Relaxed structures: Sb3Ru on amorphous HfSiO4

The learned potential PET-MAD made the oxide and the electrode by melting and quenching. DFT then relaxed the atoms toward forces of 0.1 eV/Å.

A periodic stack of oxide and electrode (Hf19O76Ru12Sb36Si19), relaxed in r2SCAN:
162
Lattice="10.5 0 0 0 10.5 0 0 0 27.0498" pbc="T T T"
O 7.169 5.251 0.195
Si 6.407 6.697 0.246
O 3.201 8.269 0.233
O 5.152 3.669 0.282
Si 2.867 9.861 0.268
Si 6.778 3.686 0.355
Si 3.574 4.02 0.364
O 3.127 5.582 0.577
O 0.072 6.03 0.753
O 7.4 7.816 0.818
Si 10.321 10.255 0.909
O 6.694 0.098 0.979
O 3.966 0.183 1.134
O 1.482 10.237 1.109
Si 3.615 7.017 1.223
O 5.202 6.756 1.349
O 10.111 1.149 1.713
O 7.46 3.126 1.695
O 9.576 9.111 1.714
O 3.055 3.276 1.756
Si 5.361 0.284 1.953
O 0.382 3.337 2.22
Hf 7.702 9.057 2.31
Hf 0.274 5.335 2.545
O 2.942 7.355 2.634
Hf 1.396 1.503 2.821
Hf 8.961 2.531 2.772
O 5.319 1.591 2.871
O 5.58 9.492 2.94
O 8.171 0.473 3.344
Si 3.178 3.858 3.288
O 9.136 4.494 3.545
O 2.129 5.072 3.519
O 10.24 6.988 3.55
O 4.685 4.181 3.775
O 1.682 10.379 3.846
O 2.823 2.477 4.088
O 7.446 8.131 4.094
O 0.029 1.925 4.305
O 5.049 6.951 4.45
Hf 3.007 6.874 4.6
O 7.888 2.583 4.653
Hf 4.876 1.956 4.784
Si 7.859 0.938 4.87
Hf 5.382 9.048 5.004
Si 10.411 7.119 5.141
O 6.385 0.47 5.291
O 3.95 0.328 5.43
O 1.292 7.923 5.38
Hf 8.922 4.346 5.506
Hf 5.294 5.145 5.498
Si 7.675 7.507 5.595
O 10.44 5.584 5.684
O 7.425 5.842 5.72
O 3.619 8.465 5.715
Hf 2.155 9.914 5.666
O 9.015 0.554 5.928
Si 10.311 1.58 5.925
O 3.466 5.471 5.931
O 9.209 7.837 5.968
O 5.554 3.274 6.084
O 6.557 8.284 6.443
O 1.077 0.842 6.55
O 9.858 2.982 6.586
Sb 1.982 8.758 8.657
Sb 0.116 5.773 8.919
Sb 2.487 4.348 9.16
Sb 4.711 6.627 9.215
Sb 7.918 1.419 9.28
Sb 6.761 9.328 9.903
Ru 4.113 9.06 10.081
Sb 0.353 1.672 10.185
Ru 2.202 6.775 10.452
Sb 3.641 1.105 10.687
Sb 10.097 8.062 10.917
Ru 1.526 9.851 10.934
Sb 6.538 2.969 11.145
Ru 0.567 4.218 11.081
Sb 8.617 4.822 11.629
Sb 4.304 5.44 11.782
Ru 8.909 2.12 11.895
Sb 3.323 8.692 12.479
Sb 7.638 10.299 12.487
Ru 4.455 2.903 12.672
Sb 1.038 6.233 12.744
Sb 0.005 0.018 12.994
Sb 1.861 3.111 13.043
Sb 5.93 7.429 13.189
Ru 2.73 0.69 13.287
Sb 5.199 0.693 13.967
Sb 8.894 2.625 14.455
Sb 8.389 5.695 14.618
Sb 5.605 3.842 14.818
Ru 0.724 1.565 15.021
Ru 3.222 2.773 15.349
Sb 3.334 5.726 15.415
Sb 10.357 7.809 15.404
Ru 5.963 6.314 15.527
Sb 2.516 9.986 15.638
Ru 4.841 0.635 16.59
Sb 7.059 2.161 16.682
Sb 5.94 8.766 16.686
Sb 1.088 3.503 16.811
Sb 9.978 0.706 17.157
Ru 2.103 1.166 17.514
Sb 7.703 5.48 17.468
Sb 1.479 6.75 17.54
Sb 8.66 8.483 17.674
Sb 4.089 2.896 17.867
Sb 4.956 6.36 18.052
Sb 1.472 9.382 19.033
Sb 4.006 10.495 19.057
O 9.537 4.18 20.004
O 9.315 6.872 20.582
O 10.198 1.266 20.829
O 2.08 2.566 20.766
Si 8.747 5.327 20.823
O 7.166 5.19 21.02
Hf 0.223 3.13 21.22
O 7.808 0.496 21.727
O 4.034 3.996 21.766
Si 9.305 0.937 22.125
O 6.204 2.561 22.144
Si 2.908 2.937 22.114
Si 9.984 6.928 22.091
O 9.61 5.291 22.317
O 1.054 7.189 22.276
Hf 5.861 4.505 22.384
Si 6.614 1.109 22.647
O 9.342 2.53 22.739
O 5.429 0.046 22.788
O 1.571 3.706 22.845
O 9.135 7.905 23.046
O 3.279 1.799 23.232
O 9.938 10.482 23.227
O 6.629 7.521 23.528
O 2.077 9.641 23.496
O 4.718 5.769 23.608
O 7.152 4.445 23.937
Hf 2.085 7.613 23.91
Hf 3.883 0.014 24.022
O 7.387 1.41 24.121
Si 8.025 7.946 24.236
O 4.081 8.221 24.184
Si 5.279 7.088 24.311
Hf 8.451 3.244 24.498
Hf 1.353 3.672 24.84
Hf 0.598 10.405 24.79
O 0.539 1.895 24.947
O 1.57 5.832 24.866
O 7.746 9.341 24.996
O 0.688 8.209 25.235
O 9.976 4.379 25.32
O 8.569 6.898 25.342
O 5.209 0.288 25.537
O 2.574 10.434 25.845
Hf 7.042 0.413 25.903
Hf 10.366 6.386 25.909
O 5.662 6.965 25.887
O 2.792 3.429 26.165
O 7.434 2.674 26.268
O 9.845 10.403 26.444

A periodic stack of oxide and electrode (Hf19O76Ru12Sb36Si19), relaxed in r2SCAN:
162
Lattice="10.5 0 0 0 10.5 0 0 0 27.1548" pbc="T T T"
Si 9.549 7.26 0.026
Hf 5.738 3.677 0.14
O 5.921 7.143 0.228
Si 1.981 7.865 0.178
O 4.149 0.405 0.253
O 9.158 8.83 0.369
O 9.372 1.271 0.641
O 6.481 9.676 0.601
Si 5.614 0.515 0.928
O 4.299 5.169 0.984
O 1.957 9.267 1
Hf 2.496 0.87 1.423
Si 5.999 8.287 1.393
O 9.289 6.556 1.488
O 2.257 6.85 1.543
O 3.147 2.707 1.718
O 0.596 4.352 1.725
O 6.448 4.135 1.944
Hf 2.497 4.616 1.921
O 4.538 8.527 1.992
Si 9.651 1.373 2.256
O 7.167 8.013 2.431
O 5.649 0.918 2.457
O 0.773 1.169 2.616
Hf 9.448 4.757 2.677
Hf 9.003 8.592 2.678
O 8.911 0.033 2.797
O 9.128 2.788 2.816
Hf 2.701 8.304 2.924
O 2.985 10.38 3.239
Si 6.143 4.736 3.411
O 5.404 6.197 3.443
O 0.662 8.458 3.411
O 2.666 4.855 3.84
O 7.656 5.046 4.06
O 10.257 5.645 4.2
Hf 5.236 0.18 4.263
O 5.461 3.709 4.422
O 3.47 7.514 4.55
O 5.642 8.8 4.607
Hf 1.84 1.008 4.666
Si 5.087 7.276 4.679
O 8.996 8.473 4.655
O 1.369 2.867 4.848
Si 0.07 8.707 4.964
O 3.79 1.248 5.197
Si 2.228 4.187 5.252
O 0.598 10.156 5.395
O 6.347 1.173 5.454
Si 0.042 6.012 5.77
Hf 7.358 5.375 6.048
O 5.807 6.587 5.968
O 0.565 7.543 5.956
Hf 5.261 2.676 6.145
O 3.48 3.835 6.224
O 1.286 5.094 6.214
O 9.191 5.782 6.623
O 6.719 3.812 6.909
Sb 2.234 1.245 7.744
Sb 3.36 4.227 8.508
Sb 4.487 9.77 8.542
Sb 10.375 0.256 9.115
Sb 6.798 0.748 9.147
Ru 4.342 1.909 9.196
Ru 1.463 2.747 9.715
Sb 6.2 3.613 10.046
Sb 10.417 4.925 9.989
Sb 0.791 8.639 10.848
Sb 9.628 2.426 11.004
Ru 5.1 10.441 11.094
Sb 2.745 1.033 11.272
Sb 2.567 4.623 11.38
Sb 6.764 8.346 11.507
Sb 3.834 8.226 11.831
Ru 4.663 2.771 11.905
Sb 9.326 9.431 12.708
Ru 1.369 2.688 12.818
Sb 6.523 1.119 12.905
Ru 9.113 1.499 13.35
Sb 5.329 5.022 13.353
Sb 8.627 4.14 13.673
Ru 5.336 9.336 13.754
Sb 1.225 5.085 14.181
Sb 3.552 2.896 14.384
Sb 1.022 0.732 14.501
Sb 7.074 7.723 14.765
Sb 3.299 7.838 14.889
Sb 10.412 7.936 15.072
Ru 10.466 3.022 15.355
Ru 3.693 5.305 15.508
Sb 4.507 0.356 15.646
Ru 6.606 5.233 15.579
Sb 8.456 1.216 15.815
Ru 5.337 7.631 16.619
Sb 8.867 4.586 16.693
Ru 8.488 7.135 16.92
Sb 6.323 2.769 17
Sb 1.744 4.466 17.156
Sb 3.201 9.129 17.507
Sb 0.701 1.851 17.735
Sb 9.136 9.694 17.728
Sb 5.094 5.396 17.787
Sb 0.448 7.049 18.175
Sb 6.725 8.417 18.692
Sb 8.619 3.004 19.035
Sb 8.54 6.157 19.507
O 2.195 2.925 20.75
O 4.868 3.781 20.779
O 4.207 1.183 20.886
O 3.23 9.151 20.939
Si 3.742 2.7 21.104
O 7.534 3.387 21.776
O 2.034 6.701 21.764
Si 3.188 7.831 21.807
O 4.696 7.207 21.902
O 10.027 2.375 22.143
Hf 3.737 0.001 22.393
Hf 1.347 2.58 22.507
Hf 5.842 3.857 22.497
O 8.112 0.222 22.741
O 1.764 0.605 22.941
O 3.706 2.745 22.859
Hf 8.344 2.148 23.068
O 6.652 5.809 23.144
Si 1.347 6.079 23.114
O 5.607 10.053 23.085
O 1.576 4.491 23.226
O 10.325 6.543 23.251
Si 5.21 6.56 23.295
O 2.948 8.587 23.294
O 4.356 5.164 23.361
O 7.644 8.183 23.544
Si 7.144 9.708 23.525
O 6.248 2.329 23.786
Hf 8.515 6.411 23.991
O 8.656 4.295 24.235
O 2.295 6.451 24.43
O 4.79 7.517 24.543
O 3.69 0.368 24.56
O 1.562 2.507 24.705
Hf 3.305 4.099 24.725
Si 3.154 7.826 24.802
Hf 1.644 0.3 24.981
Hf 5.398 1.096 25.125
O 7.067 10.239 25.128
O 8.602 1.948 25.184
O 10.264 10.28 25.261
O 2.222 8.903 25.647
O 4.447 2.782 25.735
Si 8.718 3.508 25.662
O 4.985 5.174 25.842
O 8.729 6.703 25.903
Si 1.143 3.008 26.255
Hf 8.74 0.069 26.408
O 10.176 3.639 26.354
O 2.212 4.195 26.49
O 3.375 7.202 26.534
O 7.522 4.018 26.595
O 0.61 7.222 26.763
O 1.468 1.499 26.853
Si 4.646 6.258 26.997
O 6.318 1.632 27.085

A periodic stack of oxide and electrode (Hf19O76Ru12Sb36Si19), relaxed in r2SCAN:
162
Lattice="10.5 0 0 0 10.5 0 0 0 27.627" pbc="T T T"
O 10.34 8.522 0.004
O 9.21 3.503 0.085
Hf 1.691 9.15 0.104
O 3.779 9.869 0.088
Si 8.818 8.773 0.421
O 5.441 7.631 0.542
O 1.874 3.183 0.566
Hf 7.448 4.113 0.695
O 8.535 10.379 0.657
O 1.235 0.38 0.818
O 4.232 1.711 1.158
Hf 0.051 4.34 1.191
O 2.615 7.73 1.409
O 7.065 2.095 1.62
Si 7.526 0.506 1.745
O 8.55 7.892 1.744
Hf 4.679 8.88 1.843
Hf 2.098 1.694 1.937
O 6.168 10.156 1.858
O 5.709 4.44 2.026
O 8.72 5.016 2.03
O 0.312 2.756 2.525
O 0.579 6.157 2.526
O 3.155 10.171 2.674
Hf 5.259 2.537 2.799
Si 1.835 7.197 2.753
O 8.402 0.399 3.164
Hf 9.02 6.668 3.204
O 1.101 8.596 3.308
O 3.281 2.874 3.356
O 5.301 7.889 3.456
Hf 5.282 5.751 3.633
O 2.962 6.616 3.793
Si 2.053 9.854 3.829
O 1.4 0.876 3.907
O 7.158 6.25 3.939
O 5.353 1.075 4.082
Hf 9.901 1.995 4.217
O 8.621 8.386 4.345
O 8.173 2.851 4.538
O 5.713 3.817 4.521
Si 8.514 9.985 4.559
O 9.62 5.744 5.095
Hf 2.566 2.599 5.249
O 2.715 9.347 5.173
O 9.691 0.29 5.269
Hf 6.62 7.894 5.328
O 0.545 3.082 5.41
O 7.129 9.957 5.394
Si 6.945 3.293 5.518
O 5.05 6.397 5.544
Hf 3.422 7.605 5.815
Hf 5.322 0.513 5.93
O 2.663 4.271 6.172
Hf 0.83 5.144 6.232
O 5.066 8.911 6.237
O 3.557 1.349 6.322
O 6.435 2.087 6.447
O 7.496 4.506 6.426
O 1.69 6.852 6.395
Si 8.609 5.673 6.476
O 7.809 7.053 6.68
O 9.798 5.255 7.513
Sb 2.297 9.546 8.604
Sb 4.072 7.452 8.972
Sb 6.652 9.996 9.131
Sb 4.502 1.711 9.894
Sb 7.449 2.317 9.871
Sb 10.096 8.238 9.961
Sb 1.054 5.547 10.059
Sb 0.225 1.643 10.239
Ru 4.294 9.696 10.485
Sb 6.371 5.318 10.793
Ru 2.135 7.835 10.758
Sb 6.463 8.399 11.573
Ru 6.454 0.546 11.666
Sb 1.939 10.219 11.797
Sb 9.429 6.107 12.113
Sb 3.913 6.381 12.073
Sb 9.045 0.214 12.206
Sb 1.712 3.156 12.343
Ru 3.774 1.529 12.425
Sb 5.92 3.024 12.528
Ru 1.465 5.765 12.734
Ru 0.005 8.501 12.654
Ru 7.368 5.143 13.328
Sb 4.674 9.889 13.576
Sb 1.953 7.814 14.311
Sb 0.09 1.968 14.41
Sb 7.317 7.513 14.537
Sb 5.123 5.613 14.828
Ru 9.913 6.538 14.753
Sb 7.113 0.929 14.921
Ru 6.18 3.297 15.095
Sb 3.863 2.007 15.202
Sb 8.736 4.016 15.216
Sb 9.986 9.253 15.195
Sb 1.433 4.892 15.297
Ru 5.351 7.751 16.343
Ru 7.648 9.413 16.366
Ru 1.617 2.588 16.515
Sb 2.992 6.837 17.122
Sb 5.089 10.248 17.113
Sb 1.137 0.02 17.324
Sb 9.122 7.128 17.321
Sb 5.976 3.438 17.728
Sb 9.802 3.188 17.751
Sb 8.841 0.426 18.145
Sb 3.159 3.947 18.119
Sb 6.401 6.389 18.179
Sb 1.049 8.026 18.806
O 0.448 4.635 20.657
O 8.75 6.538 20.943
O 7.415 9.399 21.008
O 8.45 3.898 21.058
O 2.929 3.25 21.167
Si 9.491 5.12 21.275
O 5.308 0.61 21.654
Si 1.693 4.208 21.659
O 7.775 1.49 21.816
O 5.955 3.443 21.771
Si 6.863 0.142 21.886
Si 7.517 3.07 22.075
Hf 4.454 2.346 22.204
O 2.267 5.625 22.215
Hf 7.803 7.822 22.172
O 9.779 5.216 22.846
O 1.044 3.367 22.905
O 6.13 7.095 22.923
O 2.069 8.188 22.973
O 7.125 9.953 23.392
Si 2.224 6.653 23.457
O 7.831 3.441 23.635
O 9.115 7.604 23.649
O 2.125 1.163 23.701
O 3.491 3.342 23.866
O 5.497 1.844 24.055
Si 1.946 2.732 24.07
Si 9.801 6.199 24.105
Hf 2.461 9.742 24.114
O 3.72 6.516 24.16
Si 5.341 6.586 24.242
O 0.915 6.332 24.44
O 4.356 9.635 24.4
O 5.944 5.039 24.51
Hf 5.919 0.1 24.856
Si 7.482 4.383 24.904
O 8.713 5.43 25.122
O 1.449 3.174 25.534
Hf 4.795 3.295 25.483
O 5.806 7.413 25.55
O 1.78 9.268 25.789
O 6.845 3.467 26.136
O 3.874 1.69 26.232
O 3.557 4.442 26.492
O 5.99 0.502 26.823
Si 2.011 4.068 26.805
O 7.742 8.311 26.912
Si 6.505 7.256 27.034
O 0.999 5.236 27.26
O 7.034 5.771 27.335
Si 4.497 0.789 27.435
